Relaxed crystal structures

Co3Sn3As4 (Fm-3m), relaxed in r2SCAN+rVV10:
{"group": "Fm-3m", "cell": {"a": 11.42}, "sites": [["Co", "24d", 0, 0.25, 0.25], ["Sn", "24e", 0.1978, 0, 0], ["As", "32f", 0.337, 0.337, 0.337]]}

Co3Sn3As4 (Im-3m), relaxed in r2SCAN+rVV10:
{"group": "Im-3m", "cell": {"a": 8.806}, "sites": [["Co", "12e", 0.3196, 0, 0], ["Sn", "12d", 0.25, 0, 0.5], ["As", "16f", 0.1628, 0.1628, 0.1628]]}

Co3Sn3As4 (P21/c), relaxed in r2SCAN+rVV10:
{"group": "P2_1/c", "cell": {"a": 20.601, "b": 5.952, "c": 5.977, "beta": 107.93}, "sites": [["Co", "4e", 0.0728, -0.0013, 0.2434], ["Co", "4e", 0.1941, 0.001, 0.6086], ["Co", "4e", 0.4337, -0.0576, 0.9335], ["As", "4e", 0.0908, 0.8655, 0.6227], ["As", "4e", 0.0419, 0.1333, 0.8446], ["As", "4e", 0.2239, 0.8533, 0.9996], ["As", "4e", 0.1786, 0.1324, 0.232], ["Sn", "4e", 0.3206, 0.1285, 0.7009], ["Sn", "4e", 0.3627, 0.8928, 0.2135], ["Sn", "4e", 0.4762, 0.3134, 0.1622]]}

Co3Sn3As4 (C2/c), relaxed in r2SCAN+rVV10:
{"group": "C2/c", "cell": {"a": 19.106, "b": 6.104, "c": 6.157, "beta": 96.92}, "sites": [["Co", "4c", 0.25, 0.25, 0], ["Co", "8f", 0.3762, 0.2642, 0.2754], ["As", "8f", 0.2751, 0.1153, 0.3713], ["As", "8f", 0.3601, 0.3911, 0.92], ["Sn", "8f", 0.4197, 0.1177, 0.661], ["Sn", "4e", 0, 0.85, 0.25]]}

Co3Sn3As4 (P21/c), relaxed in r2SCAN+rVV10:
{"group": "P2_1/c", "cell": {"a": 19.156, "b": 6.081, "c": 6.168, "beta": 96.02}, "sites": [["Co", "4e", 0.0596, 0.0142, 0.1272], ["Co", "4e", 0.3039, 0.0141, 0.0458], ["Co", "4e", 0.4263, -0.0021, 0.3077], ["As", "4e", 0.0413, 0.1433, 0.7745], ["As", "4e", 0.3207, 0.1425, 0.3991], ["As", "4e", 0.4059, 0.8659, 0.9456], ["As", "4e", 0.4569, 0.131, 0.6873], ["Sn", "4e", 0.1024, 0.8734, 0.5106], ["Sn", "4e", 0.1818, 0.088, 0.0867], ["Sn", "4e", 0.263, 0.8705, 0.6643]]}

Co3Sn3As4 (P21/c), relaxed in r2SCAN+rVV10:
{"group": "P2_1/c", "cell": {"a": 18.94, "b": 6.084, "c": 6.168, "beta": 95.49}, "sites": [["Co", "4e", 0.0893, 0.982, 0.1963], ["Co", "4e", 0.215, 0.0009, 0.4533], ["Co", "4e", 0.3402, 0.0145, 0.7159], ["As", "4e", 0.101, 0.8611, 0.5427], ["As", "4e", 0.1878, 0.1345, 0.0831], ["As", "4e", 0.2365, 0.8666, 0.8182], ["As", "4e", 0.3262, 0.1463, 0.3692], ["Sn", "4e", 0.0423, 0.1414, 0.8167], ["Sn", "4e", 0.3742, 0.8647, 0.0916], ["Sn", "4e", 0.4735, 0.0554, 0.7227]]}

Co3Sn3As4 (C2), relaxed in r2SCAN+rVV10:
{"group": "C2", "cell": {"a": 38.526, "b": 6.037, "c": 6.092, "beta": 91.7}, "sites": [["Co", "2a", 0, 0, 0], ["Co", "2b", 0, 0.0214, 0.5], ["Co", "4c", 0.1183, 0.2697, 0.713], ["Co", "4c", 0.1186, 0.7518, 0.2117], ["Co", "4c", 0.1792, 0.7574, 0.4537], ["Co", "4c", 0.1834, 0.2617, 0.962], ["Co", "4c", 0.2466, 0.2605, 0.2392], ["Sn", "4c", 0.0329, 0.2904, 0.2384], ["Sn", "4c", 0.0325, 0.7296, 0.7381], ["Sn", "4c", 0.0489, 0.2547, 0.7407], ["Sn", "4c", 0.0493, 0.7653, 0.2401], ["Sn", "4c", 0.1035, 0.8881, 0.8383], ["Sn", "4c", 0.1036, 0.1352, 0.3367], ["As", "4c", 0.1253, 0.6061, 0.552], ["As", "4c", 0.1272, 0.4136, 0.0523], ["As", "4c", 0.1697, 0.1229, 0.6008], ["As", "4c", 0.1704, 0.8928, 0.0953], ["As", "4c", 0.193, 0.3964, 0.3302], ["As", "4c", 0.1961, 0.6307, 0.8189], ["As", "4c", 0.2363, 0.89, 0.3913], ["As", "4c", 0.2388, 0.1246, 0.8778]]}

Co3Sn3As4 (P21/c), relaxed in r2SCAN+rVV10:
{"group": "P2_1/c", "cell": {"a": 39.33, "b": 5.992, "c": 6.133, "beta": 90.12}, "sites": [["Co", "4e", 0.0434, 0.9803, 0.1766], ["Co", "4e", 0.1007, 0.0198, 0.4082], ["Co", "4e", 0.1874, 0.9804, 0.7602], ["Co", "4e", 0.2466, 0.0024, -0.011], ["Co", "4e", 0.3188, -0.0006, 0.3274], ["Co", "4e", 0.3784, 0.0149, 0.5565], ["As", "4e", 0.0513, 0.8581, 0.5185], ["As", "4e", 0.0927, 0.1419, 0.0661], ["As", "4e", 0.1943, 0.8585, 0.1003], ["As", "4e", 0.2364, 0.1327, 0.6305], ["As", "4e", 0.2619, 0.8698, 0.3559], ["As", "4e", 0.3031, 0.1324, -0.0402], ["As", "4e", 0.3275, 0.868, 0.6821], ["As", "4e", 0.3717, 0.1476, 0.2176], ["Sn", "4e", 0.02, 0.1412, 0.8167], ["Sn", "4e", 0.1243, 0.8597, 0.7693], ["Sn", "4e", 0.1642, 0.1413, 0.3983], ["Sn", "4e", 0.3934, 0.8643, -0.0792], ["Sn", "4e", 0.4438, 0.0353, 0.5411], ["Sn", "4e", 0.4652, 0.9762, 0.0564]]}

Co3Sn3As4 (Pc), relaxed in r2SCAN+rVV10:
{"group": "Pc", "cell": {"a": 19.188, "b": 6.042, "c": 6.154, "beta": 93.1}, "sites": [["Co", "2a", 0.0877, 0.2336, 0.187], ["Co", "2a", 0.2057, 0.269, 0.4351], ["Co", "2a", 0.3832, 0.2303, 0.8138], ["Co", "2a", 0.5047, 0.2525, 0.0629], ["Co", "2a", 0.6527, 0.2489, 0.4277], ["Co", "2a", 0.7748, 0.2652, 0.6756], ["As", "2a", 0.1052, 0.1028, 0.5322], ["As", "2a", 0.1932, 0.3895, 0.0919], ["As", "2a", 0.3971, 0.1082, 0.1558], ["As", "2a", 0.4837, 0.3828, 0.7012], ["As", "2a", 0.5355, 0.1202, 0.4346], ["As", "2a", 0.6204, 0.3822, 0.0536], ["As", "2a", 0.6703, 0.118, 0.7848], ["As", "2a", 0.7595, 0.3971, 0.3317], ["Sn", "2a", 0.0568, 0.3849, 0.8179], ["Sn", "2a", 0.2541, 0.1086, 0.8039], ["Sn", "2a", 0.3368, 0.3909, 0.4433], ["Sn", "2a", 0.806, 0.1152, 0.0458], ["Sn", "2a", 0.9045, 0.3053, 0.6605], ["Sn", "2a", 0.958, 0.1931, 0.2025]]}

Co3Sn3As4 (Pbca), relaxed in r2SCAN+rVV10:
{"group": "Pbca", "cell": {"a": 6.081, "b": 6.167, "c": 37.654}, "sites": [["Co", "8c", 0.0133, 0.6705, 0.2049], ["Co", "8c", 0.0002, 0.4541, 0.142], ["Co", "8c", 0.9855, 0.2332, 0.08], ["As", "8c", 0.1445, 0.3288, 0.1989], ["As", "8c", 0.8639, 0.8156, 0.1561], ["As", "8c", 0.1327, 0.095, 0.1315], ["As", "8c", 0.8541, 0.5758, 0.0868], ["Sn", "8c", 0.8673, 0.0466, 0.2293], ["Sn", "8c", 0.135, 0.8678, 0.0626], ["Sn", "8c", 0.9442, 0.2723, 0.0132]]}

Co3Sn3As4 (C2/c), relaxed in r2SCAN+rVV10:
{"group": "C2/c", "cell": {"a": 37.495, "b": 6.101, "c": 6.175, "beta": 87.12}, "sites": [["Co", "8f", 0.295, 0.232, 0.1549], ["Co", "8f", 0.358, 0.251, 0.3519], ["Co", "8f", 0.4201, 0.2614, 0.555], ["As", "8f", 0.3005, 0.1118, 0.4965], ["As", "8f", 0.3441, 0.3841, 0.9937], ["As", "8f", 0.3685, 0.115, 0.7075], ["As", "8f", 0.4137, 0.3989, 0.2165], ["Sn", "8f", 0.2713, 0.3914, 0.7963], ["Sn", "8f", 0.4381, 0.1197, 0.9172], ["Sn", "8f", 0.4876, 0.2733, 0.4895]]}

Co3Sn3As4 (P21/c), relaxed in r2SCAN+rVV10:
{"group": "P2_1/c", "cell": {"a": 10.417, "b": 6.15, "c": 6.192, "beta": 114.37}, "sites": [["Co", "2a", 0, 0, 0], ["Co", "4e", 0.248, 0.0112, 0.3965], ["As", "4e", 0.049, 0.8633, 0.3962], ["As", "4e", 0.2204, 0.1486, 1.0365], ["Sn", "4e", 0.3373, 0.8945, 0.8281], ["Sn", "2d", 0.5, 0, 0.5]]}

FeCo2Sn3As4 (C2/c), no spin, relaxed in r2SCAN+rVV10:
{"group": "C2/c", "cell": {"a": 37.717, "b": 6.097, "c": 6.162, "beta": 86.37}, "sites": [["Co", "8f", 0.2949, 0.2299, 0.1572], ["Fe", "8f", 0.3581, 0.2509, 0.3599], ["Co", "8f", 0.4209, 0.2628, 0.5617], ["As", "8f", 0.3021, 0.1091, 0.4938], ["As", "8f", 0.3453, 0.3858, 1.0024], ["As", "8f", 0.3686, 0.1143, 0.7134], ["As", "8f", 0.413, 0.399, 0.2244], ["Sn", "8f", 0.2708, 0.3916, 0.8023], ["Sn", "8f", 0.4378, 0.1202, 0.9234], ["Sn", "8f", 0.487, 0.2722, 0.4949]]}

Co3Sn3As4 (P21/c), relaxed in r2SCAN+rVV10:
{"group": "P2_1/c", "cell": {"a": 39.805, "b": 5.309, "c": 6.681, "beta": 94.48}, "sites": [["Co", "4e", 0.0454, 0.0075, 0.4033], ["Co", "4e", 0.1057, 0, 0.2392], ["Co", "4e", 0.166, 0.5074, 0.5751], ["Co", "4e", 0.2567, 0.0075, 0.8812], ["Co", "4e", 0.3174, -0.0001, 0.7161], ["Co", "4e", 0.3785, 0.5068, 0.0517], ["Sn", "4e", 0.0103, 0.7363, 0.6254], ["Sn", "4e", 0.2012, 0.237, 0.3523], ["Sn", "4e", 0.2218, 0.7371, 0.104], ["Sn", "4e", 0.4149, 0.2386, 0.8282], ["Sn", "4e", 0.4324, 0.7263, 0.5848], ["Sn", "4e", 0.4924, 0.2443, 0.3743], ["As", "4e", 0.0636, 0.1781, 0.7093], ["As", "4e", 0.082, 0.6799, 0.4358], ["As", "4e", 0.1295, 0.1797, 0.5424], ["As", "4e", 0.1479, 0.6782, 0.269], ["As", "4e", 0.2753, 0.1786, 0.1865], ["As", "4e", 0.2936, 0.6801, 0.9126], ["As", "4e", 0.3416, 0.1804, 0.0198], ["As", "4e", 0.3594, 0.6811, 0.747]]}
